Relaxed structures from a DFT study of Cr on Al's site in AlN (P63mc)

They can include metastable forms and reference structures, such as a clean host or a free molecule. Learned potentials proposed many of the starting structures, and made any amorphous part.

A periodic cell (Al149CrN150, charge +1, net moment 2 μB), relaxed in DD-r2SCAN (23.6% exact exchange):
300
Lattice="15.468 0 0 -7.734 13.3956 0 0 0 14.8518" pbc="T T T"
Al -0.004 1.79 -0.001
Al 3.092 1.791 0.002
Al 6.188 1.79 -0.001
Al 9.28 1.786 -0.001
Al 12.372 1.786 -0.001
Al -1.546 4.461 -0.001
Al 1.546 4.466 -0.001
Al 4.638 4.466 -0.001
Al 7.731 4.461 -0.001
Al 10.826 4.455 0
Al -3.095 7.111 0.011
Al 0.002 7.142 0.002
Al 3.092 7.143 -0.001
Al 6.182 7.142 0.002
Al 9.28 7.111 0.011
Al -1.52 9.841 0.011
Al 1.55 9.824 -0.001
Al 4.635 9.824 -0.001
Al 7.704 9.841 0.011
Al -6.218 12.519 0.011
Al -3.066 12.519 0.011
Al 0.008 12.508 0
Al 3.092 12.504 -0.001
Al 6.177 12.508 0
N -4.642 9.824 1.843
N -0.001 1.786 1.889
N 3.092 1.785 1.891
N 6.186 1.786 1.889
N 9.279 1.786 1.89
N 12.373 1.786 1.89
N -1.548 4.466 1.889
N 1.545 4.465 1.89
N 4.639 4.465 1.89
N 7.733 4.466 1.889
N 10.826 4.466 1.89
N -3.096 7.143 1.89
N -0.002 7.145 1.891
N 3.092 7.145 1.89
N 6.187 7.145 1.891
N 9.28 7.143 1.89
N -1.547 9.825 1.891
N 1.545 9.824 1.889
N 4.639 9.824 1.889
N 7.731 9.825 1.89
N -6.19 12.503 1.891
N -3.093 12.503 1.89
N -0.002 12.502 1.89
N 3.092 12.503 1.89
N 6.186 12.502 1.89
Al 1.544 0.901 2.48
Al 4.641 0.901 2.48
Al 7.734 0.895 2.477
Al 10.826 0.893 2.475
Al 13.918 0.895 2.477
Al -0.001 3.573 2.476
Al 3.092 3.574 2.476
Al 6.185 3.573 2.476
Al 9.279 3.57 2.476
Al 12.374 3.57 2.477
Al -1.542 6.246 2.48
Al 7.727 6.246 2.48
Al 10.826 6.244 2.484
Al 1.547 6.251 2.476
Al 4.637 6.251 2.476
Al -3.073 8.918 2.478
Al 0.006 8.928 2.48
Al 3.092 8.93 2.476
Al 6.178 8.928 2.48
Al 9.258 8.918 2.477
Al -4.642 11.635 2.478
Al -1.542 11.613 2.484
Al 1.547 11.61 2.477
Al 4.637 11.61 2.477
Al 7.726 11.613 2.484
N 1.546 0.891 4.367
N 4.638 0.891 4.367
N 7.732 0.893 4.366
N 10.826 0.893 4.366
N 13.92 0.893 4.366
N -0.002 3.572 4.366
N 3.092 3.572 4.366
N 6.186 3.572 4.366
N 9.279 3.573 4.366
N 12.373 3.573 4.366
N -1.55 6.253 4.367
N 1.545 6.252 4.366
N 4.64 6.252 4.366
N 7.734 6.253 4.367
N 10.826 6.252 4.369
N -3.101 8.934 4.358
N -0.003 8.931 4.367
N 3.092 8.931 4.366
N 6.188 8.931 4.367
N 9.285 8.934 4.358
N -4.642 11.603 4.358
N -1.549 11.609 4.369
N 1.545 11.609 4.366
N 4.64 11.609 4.366
N 7.733 11.609 4.369
Al -0.002 1.787 4.952
Al 3.092 1.788 4.953
Al 6.187 1.787 4.952
Al 9.28 1.786 4.951
Al 12.373 1.786 4.951
Al -1.548 4.464 4.952
Al 1.546 4.465 4.951
Al 4.639 4.465 4.951
Al 7.733 4.464 4.952
Al 10.826 4.463 4.953
Al -3.095 7.143 4.954
Al 0 7.144 4.953
Al 3.092 7.144 4.951
Al 6.185 7.144 4.953
Al 9.28 7.143 4.954
Al -4.642 9.824 4.962
Al -1.547 9.825 4.954
Al 1.547 9.824 4.952
Al 4.638 9.824 4.952
Al 7.731 9.825 4.954
Al -6.19 12.503 4.954
Al -3.093 12.503 4.954
Al 0.001 12.504 4.953
Al 3.092 12.503 4.951
Al 6.183 12.504 4.953
N -0.001 1.786 6.842
N 3.092 1.786 6.843
N 6.186 1.786 6.842
N 9.279 1.786 6.842
N 12.373 1.786 6.842
N -1.548 4.466 6.842
N 1.545 4.465 6.842
N 4.639 4.465 6.842
N 7.733 4.466 6.842
N 10.826 4.466 6.843
N -3.095 7.147 6.844
N -0.002 7.145 6.843
N 3.092 7.145 6.842
N 6.186 7.145 6.843
N 9.28 7.147 6.844
N -4.642 9.824 6.849
N -1.55 9.823 6.844
N 1.545 9.824 6.842
N 4.64 9.824 6.842
N 7.735 9.823 6.844
N -6.187 12.501 6.844
N -3.097 12.501 6.844
N -0.002 12.502 6.843
N 3.092 12.503 6.842
N 6.186 12.502 6.843
Al 1.545 0.895 7.426
Al 4.639 0.895 7.426
Al 7.733 0.894 7.426
Al 10.826 0.893 7.425
Al 13.919 0.894 7.426
Al -0.001 3.573 7.426
Al 3.092 3.573 7.426
Al 6.185 3.573 7.426
Al 9.279 3.571 7.426
Al 12.373 3.571 7.426
Al -1.547 6.25 7.426
Al 1.546 6.251 7.426
Al 4.638 6.251 7.426
Al 7.731 6.25 7.426
Al 10.826 6.25 7.426
Al -3.093 8.93 7.431
Al 0 8.93 7.426
Al 3.092 8.93 7.426
Al 6.184 8.93 7.426
Al 9.278 8.93 7.431
Al -4.642 11.612 7.431
Al -1.547 11.61 7.426
Al 1.546 11.61 7.426
Al 4.638 11.61 7.426
Al 7.731 11.61 7.426
N 1.545 0.893 9.318
N 4.639 0.893 9.318
N 7.733 0.893 9.317
N 10.826 0.893 9.317
N 13.92 0.893 9.317
N -0.001 3.572 9.317
N 3.092 3.572 9.317
N 6.186 3.572 9.317
N 9.279 3.572 9.317
N 12.373 3.572 9.317
N -1.548 6.251 9.318
N 1.545 6.251 9.317
N 4.639 6.251 9.317
N 7.733 6.251 9.318
N 10.826 6.251 9.32
N -3.095 8.93 9.326
N -0.001 8.931 9.318
N 3.092 8.93 9.317
N 6.186 8.931 9.318
N 9.279 8.93 9.326
N -4.642 11.61 9.326
N -1.548 11.61 9.32
N 1.546 11.61 9.317
N 4.639 11.61 9.317
N 7.732 11.61 9.32
Al -0.003 1.788 9.899
Al 3.092 1.788 9.899
Al 6.187 1.788 9.899
Al 9.28 1.786 9.9
Al 12.372 1.786 9.9
Al -1.548 4.464 9.899
Al 1.546 4.466 9.9
Al 4.639 4.466 9.9
Al 7.732 4.464 9.899
Al 10.826 4.462 9.899
Al -3.094 7.139 9.898
Al 0.001 7.143 9.899
Al 3.092 7.144 9.9
Al 6.184 7.143 9.899
Al 9.278 7.139 9.898
Al -4.642 9.824 9.892
Al -1.543 9.825 9.898
Al 1.547 9.824 9.899
Al 4.637 9.824 9.899
Al 7.727 9.825 9.898
Al -6.193 12.507 9.898
Al -3.091 12.507 9.898
Al 0.002 12.505 9.899
Al 3.092 12.504 9.9
Al 6.183 12.505 9.899
N -0.001 1.786 11.792
N 3.092 1.786 11.792
N 6.186 1.786 11.792
N 9.28 1.786 11.792
N 12.373 1.786 11.792
N -1.548 4.465 11.792
N 1.545 4.465 11.792
N 4.639 4.465 11.792
N 7.733 4.465 11.792
N 10.826 4.465 11.792
N -3.095 7.144 11.796
N -0.002 7.145 11.792
N 3.092 7.145 11.792
N 6.186 7.145 11.792
N 9.28 7.144 11.796
N -4.642 9.824 11.802
N -1.548 9.824 11.796
N 1.545 9.824 11.792
N 4.639 9.824 11.792
N 7.732 9.824 11.796
N -6.189 12.503 11.796
N -3.094 12.503 11.796
N -0.001 12.503 11.792
N 3.092 12.503 11.792
N 6.185 12.503 11.792
Al -3.089 8.927 12.338
Al 9.273 8.927 12.339
Al -4.642 11.617 12.338
Al 1.545 0.899 12.372
Al 4.64 0.899 12.372
Al 7.734 0.895 12.374
Al 10.826 0.893 12.375
Al 13.918 0.895 12.374
Al 0 3.573 12.373
Al 3.092 3.574 12.374
Al 6.185 3.573 12.373
Al 9.279 3.57 12.374
Al 12.374 3.57 12.374
Al -1.544 6.248 12.372
Al 7.728 6.248 12.372
Al 10.826 6.245 12.372
Al 1.547 6.251 12.374
Al 4.637 6.251 12.374
Al 0.004 8.928 12.372
Al 3.092 8.93 12.373
Al 6.181 8.928 12.372
Al -1.542 11.613 12.372
Al 1.547 11.61 12.374
Al 4.637 11.61 12.374
Al 7.727 11.613 12.372
N 1.548 0.89 14.266
N 4.636 0.89 14.266
N 7.732 0.894 14.266
N 10.826 0.893 14.267
N 13.921 0.894 14.266
N 0 3.573 14.266
N 3.092 3.572 14.266
N 6.185 3.573 14.266
N 9.278 3.573 14.266
N 12.374 3.573 14.266
N 10.826 6.249 14.267
N -1.549 6.256 14.266
N 1.545 6.252 14.266
N 4.64 6.252 14.266
N 7.734 6.256 14.266
N -3.105 8.937 14.27
N -0.005 8.93 14.266
N 3.092 8.929 14.266
N 6.19 8.93 14.266
N 9.29 8.937 14.27
N -4.642 11.598 14.27
N -1.546 11.611 14.267
N 1.545 11.608 14.266
N 4.639 11.608 14.266
N 7.731 11.611 14.267
Cr -4.642 9.824 14.816

A periodic cell (Al149CrN150, net moment 3 μB), relaxed in DD-r2SCAN (23.6% exact exchange):
300
Lattice="15.468 0 0 -7.734 13.3956 0 0 0 14.8518" pbc="T T T"
Al -0.004 1.794 0.002
Al 3.097 1.793 -0.001
Al 6.195 1.795 0.003
Al 9.285 1.783 0.001
Al 12.376 1.783 0
Al -1.548 4.464 0.001
Al 1.544 4.468 0
Al 4.639 4.466 0
Al 7.73 4.453 0.003
Al 10.828 4.457 0.001
Al -3.097 7.131 0.003
Al -0.004 7.146 -0.001
Al 3.09 7.145 0
Al 6.183 7.138 -0.001
Al 9.264 7.106 0.008
Al -1.538 9.832 0.003
Al 1.547 9.825 0.001
Al 4.631 9.822 0.002
Al 7.707 9.811 0.004
Al -6.19 12.532 0.004
Al -3.069 12.537 0.008
Al 0.007 12.506 0
Al 3.097 12.502 0
Al 6.191 12.5 0
N -0.002 1.789 1.893
N 3.094 1.789 1.892
N 6.191 1.789 1.895
N 9.283 1.785 1.892
N 12.375 1.785 1.892
N -1.548 4.465 1.893
N 1.545 4.467 1.892
N 4.64 4.465 1.892
N 7.733 4.461 1.895
N 10.827 4.462 1.892
N -3.097 7.142 1.892
N -0.003 7.146 1.891
N 3.091 7.145 1.892
N 6.185 7.142 1.892
N 9.276 7.132 1.897
N -4.649 9.828 1.893
N -1.547 9.827 1.892
N 1.545 9.824 1.892
N 4.637 9.823 1.893
N 7.727 9.822 1.892
N -6.189 12.509 1.892
N -3.086 12.513 1.897
N 0.002 12.504 1.892
N 3.095 12.502 1.892
N 6.188 12.502 1.891
Al 1.546 0.898 2.478
Al 4.642 0.9 2.48
Al 7.736 0.894 2.477
Al 10.829 0.892 2.476
Al 13.922 0.892 2.476
Al -0.001 3.574 2.477
Al 3.092 3.574 2.475
Al 6.186 3.573 2.479
Al 9.281 3.57 2.477
Al 12.374 3.57 2.476
Al 7.729 6.246 2.48
Al 10.826 6.248 2.479
Al -1.549 6.252 2.476
Al 1.544 6.253 2.475
Al 4.637 6.251 2.475
Al -3.097 8.932 2.464
Al -0.002 8.932 2.476
Al 3.091 8.93 2.477
Al 6.182 8.928 2.478
Al 9.274 8.923 2.468
Al -4.637 11.619 2.468
Al -1.545 11.612 2.478
Al 1.548 11.61 2.476
Al 4.641 11.609 2.476
Al 7.735 11.609 2.476
N 1.546 0.894 4.368
N 4.64 0.896 4.37
N 7.734 0.893 4.368
N 10.828 0.892 4.367
N 13.921 0.892 4.367
N -0.001 3.573 4.368
N 3.092 3.574 4.367
N 6.186 3.573 4.369
N 9.28 3.571 4.368
N 12.374 3.571 4.367
N -1.549 6.252 4.367
N 1.545 6.252 4.366
N 4.638 6.252 4.367
N 7.731 6.25 4.37
N 10.827 6.25 4.369
N -3.097 8.932 4.36
N -0.002 8.931 4.367
N 3.092 8.931 4.368
N 6.186 8.93 4.368
N 9.279 8.929 4.363
N -4.641 11.611 4.363
N -1.547 11.61 4.369
N 1.547 11.61 4.367
N 4.641 11.609 4.367
N 7.735 11.609 4.367
Al -3.095 7.147 4.95
Al -4.642 9.824 4.947
Al -1.55 9.823 4.95
Al -0.001 1.787 4.951
Al 3.093 1.788 4.952
Al 6.188 1.787 4.952
Al 9.281 1.785 4.951
Al 12.375 1.785 4.951
Al -1.548 4.466 4.951
Al 1.546 4.466 4.951
Al 4.639 4.466 4.951
Al 7.733 4.464 4.952
Al 10.827 4.464 4.951
Al -0.002 7.145 4.95
Al 3.092 7.144 4.951
Al 6.185 7.144 4.952
Al 9.279 7.145 4.951
Al 1.545 9.824 4.951
Al 4.639 9.823 4.951
Al 7.734 9.822 4.95
Al -6.186 12.503 4.95
Al -3.095 12.503 4.951
Al 0.001 12.503 4.951
Al 3.094 12.502 4.951
Al 6.188 12.502 4.951
N -0.001 1.787 6.842
N 3.093 1.788 6.842
N 6.188 1.786 6.842
N 9.281 1.785 6.842
N 12.375 1.785 6.842
N -1.548 4.466 6.842
N 1.546 4.466 6.842
N 4.639 4.466 6.842
N 7.734 4.464 6.842
N 10.827 4.464 6.841
N -3.095 7.147 6.843
N -0.001 7.145 6.841
N 3.092 7.144 6.842
N 6.185 7.144 6.842
N 9.28 7.146 6.843
N -4.642 9.824 6.841
N -1.55 9.823 6.843
N 1.545 9.824 6.842
N 4.639 9.823 6.842
N 7.734 9.822 6.843
N -6.186 12.502 6.843
N -3.096 12.503 6.843
N 0 12.503 6.841
N 3.094 12.502 6.842
N 6.187 12.502 6.842
Al 1.547 0.894 7.425
Al 4.64 0.895 7.424
Al 7.734 0.893 7.425
Al 10.828 0.893 7.426
Al 13.921 0.893 7.426
Al -0.001 3.573 7.425
Al 3.092 3.573 7.426
Al 6.186 3.572 7.425
Al 9.281 3.571 7.425
Al 12.374 3.572 7.426
Al -1.548 6.252 7.424
Al 1.545 6.252 7.426
Al 4.639 6.251 7.426
Al 7.732 6.251 7.424
Al 10.827 6.25 7.423
Al -3.097 8.932 7.43
Al -0.002 8.931 7.424
Al 3.092 8.93 7.425
Al 6.186 8.93 7.425
Al 9.282 8.931 7.43
Al -4.641 11.608 7.43
Al -1.547 11.61 7.423
Al 1.547 11.61 7.426
Al 4.641 11.609 7.426
Al 7.734 11.609 7.425
N 1.547 0.895 9.316
N 4.64 0.896 9.314
N 7.735 0.893 9.316
N 10.828 0.892 9.317
N 13.921 0.892 9.317
N -0.001 3.573 9.316
N 3.092 3.573 9.317
N 6.186 3.573 9.315
N 9.281 3.571 9.316
N 12.374 3.571 9.316
N 7.731 6.25 9.314
N 10.827 6.249 9.313
N -1.548 6.252 9.315
N 1.545 6.252 9.317
N 4.639 6.251 9.317
N -3.099 8.933 9.327
N -0.001 8.931 9.315
N 3.092 8.93 9.316
N 6.186 8.929 9.316
N 9.283 8.931 9.326
N -4.64 11.607 9.326
N -1.545 11.611 9.313
N 1.548 11.61 9.316
N 4.641 11.609 9.317
N 7.734 11.609 9.316
Al -0.001 1.787 9.9
Al 3.094 1.787 9.901
Al 6.188 1.787 9.899
Al 9.281 1.785 9.901
Al 12.375 1.785 9.901
Al -1.548 4.465 9.9
Al 1.546 4.466 9.901
Al 4.64 4.465 9.901
Al 7.733 4.463 9.899
Al 10.827 4.463 9.9
Al -3.096 7.141 9.898
Al -0.002 7.145 9.901
Al 3.092 7.144 9.901
Al 6.186 7.143 9.901
Al 9.279 7.138 9.896
Al -4.644 9.825 9.921
Al -1.545 9.826 9.898
Al 1.546 9.824 9.9
Al 4.639 9.823 9.9
Al 7.73 9.824 9.9
Al -6.19 12.506 9.9
Al -3.089 12.507 9.896
Al 0.002 12.503 9.9
Al 3.094 12.502 9.901
Al 6.187 12.502 9.902
N -0.002 1.789 11.79
N 3.095 1.788 11.792
N 6.191 1.788 11.789
N 9.283 1.784 11.791
N 12.376 1.784 11.792
N -1.548 4.465 11.791
N 1.545 4.466 11.792
N 4.64 4.465 11.792
N 7.734 4.46 11.789
N 10.828 4.461 11.791
N -3.096 7.139 11.787
N -0.003 7.146 11.793
N 3.092 7.145 11.792
N 6.186 7.142 11.792
N 9.278 7.13 11.782
N -4.648 9.828 11.84
N -1.544 9.828 11.787
N 1.546 9.824 11.791
N 4.637 9.823 11.79
N 7.726 9.823 11.789
N -6.191 12.51 11.789
N -3.083 12.512 11.782
N 0.003 12.504 11.791
N 3.095 12.502 11.792
N 6.189 12.501 11.794
Al 1.545 0.9 12.377
Al 4.646 0.901 12.378
Al 7.736 0.894 12.376
Al 10.829 0.892 12.376
Al 13.922 0.893 12.376
Al -0.002 3.574 12.376
Al 3.093 3.574 12.377
Al 6.187 3.572 12.376
Al 9.28 3.57 12.376
Al 12.375 3.57 12.376
Al -1.548 6.249 12.377
Al 7.73 6.243 12.378
Al 10.825 6.246 12.375
Al 1.544 6.252 12.377
Al 4.638 6.251 12.377
Al -3.08 8.922 12.369
Al 0.001 8.932 12.377
Al 3.091 8.93 12.376
Al 6.18 8.928 12.377
Al 9.255 8.907 12.37
Al -4.633 11.644 12.37
Al -1.543 11.614 12.376
Al 1.549 11.61 12.376
Al 4.641 11.608 12.376
Al 7.736 11.608 12.377
N 1.54 0.914 14.267
N 4.655 0.92 14.268
N 7.738 0.895 14.268
N 10.83 0.891 14.268
N 13.923 0.891 14.268
N -0.002 3.576 14.267
N 3.091 3.578 14.268
N 6.186 3.573 14.267
N 9.281 3.567 14.268
N 12.375 3.568 14.268
N -1.547 6.245 14.267
N 7.718 6.225 14.268
N 10.824 6.241 14.267
N 1.543 6.253 14.268
N 4.635 6.25 14.268
N 9.193 8.847 14.252
N -3.044 8.9 14.253
N 0.005 8.933 14.267
N 3.089 8.93 14.267
N 6.167 8.925 14.267
N -1.54 11.617 14.267
N 1.55 11.61 14.268
N 4.643 11.608 14.268
N 7.744 11.604 14.271
N -4.613 11.73 14.252
Cr -4.667 9.84 14.775

A periodic cell (Al149CrN150, charge -1, net moment 4 μB), relaxed in DD-r2SCAN (23.6% exact exchange):
300
Lattice="15.468 0 0 -7.734 13.3956 0 0 0 14.8518" pbc="T T T"
Al -0.001 1.786 0
Al 3.093 1.788 0.001
Al 6.187 1.786 0
Al -1.541 4.472 0.004
Al 1.548 4.464 0.001
Al 4.638 4.464 0.001
Al 7.727 4.472 0.004
Al -3.093 7.144 0
Al -0.003 7.136 0.004
Al 3.093 7.145 0
Al 6.189 7.136 0.004
Al 9.279 7.144 0
Al -4.641 9.825 0
Al -6.179 12.505 0.004
Al -3.103 12.505 0.004
N 0.001 1.787 1.894
N 3.093 1.788 1.894
N 6.184 1.787 1.894
N 9.275 1.794 1.897
N 12.379 1.794 1.897
N -1.543 4.468 1.897
N 1.547 4.465 1.894
N 4.638 4.465 1.894
N 7.729 4.468 1.897
N 10.827 4.467 1.892
N -3.094 7.144 1.893
N -0.001 7.139 1.897
N 3.093 7.142 1.894
N 6.187 7.139 1.897
N 9.28 7.144 1.893
N -4.641 9.824 1.893
N -1.549 9.823 1.892
N 1.542 9.815 1.897
N 4.644 9.815 1.897
N 7.735 9.823 1.892
N -6.183 12.505 1.897
N -3.099 12.505 1.897
N -0.01 12.503 1.897
N 6.196 12.503 1.897
N 3.093 12.503 2.011
Al 1.546 0.894 2.476
Al 4.64 0.894 2.476
Al 7.737 0.891 2.473
Al 10.827 0.893 2.476
Al 13.917 0.891 2.473
Al 0 3.572 2.476
Al 3.093 3.572 2.477
Al 6.186 3.572 2.476
Al 9.279 3.573 2.474
Al 12.375 3.573 2.474
Al -1.548 6.251 2.478
Al 1.547 6.251 2.476
Al 4.639 6.251 2.476
Al 7.733 6.251 2.478
Al 10.827 6.251 2.473
Al -3.094 8.931 2.473
Al -0.001 8.929 2.474
Al 3.093 8.935 2.473
Al 6.186 8.929 2.474
Al 9.279 8.931 2.473
Al -4.641 11.61 2.478
Al -1.548 11.61 2.474
Al 1.546 11.61 2.476
Al 4.64 11.61 2.476
Al 7.734 11.61 2.474
N 1.547 0.894 4.368
N 4.639 0.894 4.368
N 7.732 0.894 4.37
N 10.827 0.908 4.379
N 13.922 0.894 4.37
N 0 3.573 4.368
N 3.093 3.572 4.368
N 6.185 3.573 4.368
N 9.279 3.577 4.369
N 12.375 3.577 4.369
N -1.548 6.252 4.369
N 1.546 6.25 4.368
N 4.64 6.25 4.368
N 7.734 6.252 4.369
N 10.827 6.253 4.366
N -3.096 8.93 4.366
N -0.004 8.927 4.369
N 3.093 8.929 4.37
N 6.19 8.927 4.369
N 9.281 8.93 4.366
N -4.641 11.609 4.369
N -1.552 11.609 4.369
N 1.533 11.602 4.379
N 4.653 11.602 4.379
N 7.738 11.609 4.369
Al -0.001 1.786 4.949
Al 6.187 1.786 4.949
Al -1.547 4.466 4.95
Al 7.733 4.466 4.95
Al 10.827 4.466 4.949
Al -0.001 7.144 4.95
Al 3.093 7.145 4.949
Al 6.187 7.144 4.95
Al -1.548 9.823 4.949
Al 7.734 9.823 4.949
Al -6.187 12.503 4.95
Al -3.095 12.503 4.95
Al 3.093 12.503 4.924
Al 3.093 1.786 4.951
Al 9.281 1.788 4.951
Al 12.373 1.788 4.951
Al 1.546 4.465 4.951
Al 4.64 4.465 4.951
Al -3.095 7.145 4.95
Al 9.281 7.145 4.95
Al -4.641 9.823 4.95
Al 1.544 9.823 4.951
Al 4.642 9.823 4.951
Al -0.002 12.501 4.951
Al 6.188 12.501 4.951
N 0.002 1.788 6.839
N 3.093 1.787 6.842
N 6.184 1.788 6.839
N 9.279 1.788 6.843
N 12.375 1.788 6.843
N -1.546 4.466 6.841
N 1.547 4.465 6.842
N 4.639 4.465 6.842
N 7.732 4.466 6.841
N 10.827 4.468 6.84
N -3.095 7.145 6.842
N -0.001 7.143 6.841
N 3.093 7.142 6.839
N 6.187 7.143 6.841
N 9.281 7.145 6.842
N -4.641 9.823 6.842
N -1.549 9.822 6.84
N 1.545 9.821 6.843
N 4.641 9.821 6.843
N 7.735 9.822 6.84
N -6.187 12.503 6.841
N -3.096 12.503 6.841
N -0.003 12.503 6.843
N 3.093 12.503 6.83
N 6.189 12.503 6.843
Al 1.546 0.893 7.425
Al 4.64 0.893 7.425
Al 7.732 0.894 7.422
Al 10.827 0.888 7.421
Al 13.922 0.894 7.422
Al -0.001 3.572 7.425
Al 3.093 3.572 7.427
Al 6.186 3.572 7.425
Al 9.28 3.573 7.424
Al 12.373 3.573 7.424
Al -1.548 6.251 7.426
Al 1.546 6.251 7.425
Al 4.64 6.251 7.425
Al 7.733 6.251 7.426
Al 10.827 6.251 7.427
Al -3.094 8.931 7.427
Al -0.002 8.93 7.424
Al 3.093 8.929 7.422
Al 6.188 8.93 7.424
Al 9.28 8.931 7.427
Al -4.641 11.61 7.426
Al -1.548 11.609 7.424
Al 1.55 11.612 7.421
Al 4.636 11.612 7.421
Al 7.734 11.609 7.424
N 1.547 0.893 9.315
N 4.639 0.893 9.315
N 7.729 0.895 9.307
N 10.827 0.889 9.316
N 13.924 0.895 9.307
N 0 3.573 9.315
N 3.093 3.572 9.317
N 6.186 3.573 9.315
N 9.28 3.576 9.312
N 12.373 3.576 9.312
N -1.548 6.252 9.316
N 1.546 6.251 9.315
N 4.64 6.251 9.315
N 7.734 6.252 9.316
N 10.827 6.252 9.318
N -3.095 8.93 9.318
N -0.004 8.929 9.312
N 3.093 8.926 9.307
N 6.19 8.929 9.312
N 9.28 8.93 9.318
N -4.641 11.609 9.316
N -1.551 11.607 9.312
N 1.549 11.612 9.316
N 4.636 11.612 9.316
N 7.736 11.608 9.312
Al -0.001 1.786 9.902
Al 3.093 1.786 9.902
Al 6.187 1.786 9.902
Al 9.277 1.787 9.894
Al 12.377 1.787 9.894
Al -1.548 4.465 9.902
Al 1.546 4.466 9.902
Al 4.64 4.466 9.902
Al 7.734 4.465 9.902
Al 10.827 4.464 9.904
Al -3.094 7.144 9.904
Al -0.001 7.145 9.902
Al 3.093 7.145 9.902
Al 6.187 7.145 9.902
Al 9.28 7.144 9.904
Al -4.641 9.824 9.904
Al -1.546 9.824 9.904
Al 1.547 9.821 9.894
Al 4.639 9.821 9.894
Al 7.732 9.824 9.904
Al -6.188 12.502 9.902
Al -3.094 12.502 9.902
Al -0.003 12.505 9.894
Al 3.093 12.503 9.926
Al 6.189 12.505 9.894
N 0.003 1.788 11.791
N 3.093 1.787 11.792
N 6.183 1.788 11.791
N 9.268 1.795 11.772
N 12.386 1.795 11.772
N -1.545 4.467 11.789
N 1.547 4.465 11.792
N 4.639 4.465 11.792
N 7.73 4.467 11.789
N 10.827 4.465 11.794
N -3.094 7.144 11.794
N -0.001 7.141 11.789
N 3.093 7.14 11.791
N 6.187 7.141 11.789
N 9.28 7.144 11.794
N -4.641 9.824 11.794
N -1.547 9.824 11.794
N 1.545 9.809 11.772
N 4.641 9.809 11.772
N 7.733 9.824 11.794
N -6.185 12.504 11.789
N -3.098 12.504 11.789
N -0.014 12.509 11.772
N 3.093 12.503 11.833
N 6.2 12.509 11.772
Al 1.546 0.893 12.378
Al 4.64 0.893 12.378
Al 7.735 0.892 12.375
Al 10.827 0.926 12.382
Al 13.919 0.892 12.375
Al -0.001 3.572 12.378
Al 3.093 3.572 12.377
Al 6.187 3.572 12.378
Al 9.277 3.571 12.383
Al 12.377 3.571 12.383
Al 10.827 6.25 12.38
Al -1.546 6.251 12.379
Al 1.546 6.252 12.378
Al 4.64 6.252 12.378
Al 7.732 6.251 12.379
Al -3.093 8.931 12.38
Al 0.002 8.928 12.383
Al 3.093 8.932 12.375
Al 6.184 8.928 12.383
Al 9.279 8.931 12.38
Al -4.641 11.611 12.379
Al -1.548 11.613 12.383
Al 1.518 11.593 12.382
Al 4.668 11.593 12.382
Al 7.734 11.613 12.383
N 10.827 1.082 14.217
N 1.383 11.515 14.217
N 4.803 11.515 14.217
N 1.55 0.896 14.269
N 4.635 0.896 14.269
N 7.725 0.898 14.265
N 13.929 0.898 14.265
N 0.004 3.574 14.269
N 3.093 3.572 14.268
N 6.182 3.574 14.269
N 9.261 3.601 14.27
N 12.393 3.601 14.27
N 1.547 6.246 14.269
N 4.639 6.246 14.269
N -1.547 6.251 14.269
N 7.733 6.251 14.269
N 10.827 6.254 14.27
N -3.097 8.929 14.27
N -0.016 8.899 14.27
N 3.093 8.921 14.265
N 6.202 8.899 14.27
N 9.283 8.929 14.27
N -4.641 11.61 14.269
N -1.582 11.612 14.27
N 7.768 11.612 14.27
Al 9.279 1.802 14.849
Al 12.375 1.802 14.849
Al 10.827 4.462 14.848
Al -1.544 9.825 14.848
Al 1.533 9.815 14.849
Al 4.653 9.815 14.849
Al 7.73 9.825 14.848
Al -0.015 12.496 14.849
Cr 3.093 12.503 14.836
Al 6.201 12.496 14.849
